Relaxed crystal structures

NaLiMoO4 (Cmcm), relaxed in r2SCAN:
{"group": "Cmcm", "cell": {"a": 6.262, "b": 9.248, "c": 6.459}, "sites": [["Na", "4a", 0, 0, 0], ["Li", "4c", 0, 0.6607, 0.25], ["Mo", "4c", 0, 0.3636, 0.25], ["O", "8f", 0, 0.2566, 0.0233], ["O", "8g", 0.2195, 0.4846, 0.25]]}

Na2MoO4 (Cmcm), relaxed in PBEsol:
{"group": "Cmcm", "cell": {"a": 6.186, "b": 9.481, "c": 7.166}, "sites": [["Na", "4a", 0, 0, 0], ["Na", "4c", 0, 0.6834, 0.25], ["Mo", "4c", 0, 0.354, 0.25], ["O", "8f", 0, 0.2458, 0.0502], ["O", "8g", 0.2311, 0.4657, 0.25]]}

Na2MoO4 (C2/m), relaxed in PBEsol:
{"group": "C2/m", "cell": {"a": 11.444, "b": 5.803, "c": 6.827, "beta": 117.16}, "sites": [["Na", "4i", 0.4977, 0, 0.2255], ["Na", "4i", 0.8452, 0, 0.2467], ["Mo", "4i", 0.1787, 0, 0.2341], ["O", "4i", 0.3494, 0, 0.4115], ["O", "4i", 0.084, 0, 0.3787], ["O", "8j", 0.1427, 0.2487, 0.0656]]}

Na2MoO4 (C2/m), relaxed in r2SCAN:
{"group": "C2/m", "cell": {"a": 11.428, "b": 5.784, "c": 6.806, "beta": 117.02}, "sites": [["Na", "4i", 0.4981, 0, 0.225], ["Na", "4i", 0.8461, 0, 0.2463], ["Mo", "4i", 0.1792, 0, 0.2346], ["O", "4i", 0.3498, 0, 0.4112], ["O", "4i", 0.0842, 0, 0.3794], ["O", "8j", 0.1428, 0.2491, 0.0657]]}

Na2MoO4 (C2/c), relaxed in r2SCAN:
{"group": "C2/c", "cell": {"a": 12.875, "b": 5.726, "c": 11.047, "beta": 110.35}, "sites": [["Na", "8f", 0.1179, 0.2354, 0.2253], ["Na", "8f", 0.1377, 0.2622, 0.8695], ["Mo", "8f", 0.126, 0.2465, 0.5589], ["O", "8f", 0.0376, 0.1298, 0.636], ["O", "8f", 0.0537, 0.3708, 0.4048], ["O", "8f", 0.2089, -0.0121, 0.0426], ["O", "8f", 0.2101, 0.4559, 0.6683]]}

Na2MoO4 (Pnma), relaxed in PBEsol:
{"group": "Pnma", "cell": {"a": 11.671, "b": 6.891, "c": 5.375}, "sites": [["Na", "4a", 0, 0, 0], ["Na", "4c", 0.2774, 0.25, 0.9943], ["Mo", "4c", 0.0954, 0.25, 0.4358], ["O", "4c", 0.0919, 0.25, 0.7677], ["O", "4c", 0.456, 0.25, 0.1961], ["O", "8d", 0.1645, 0.0444, 0.3101]]}
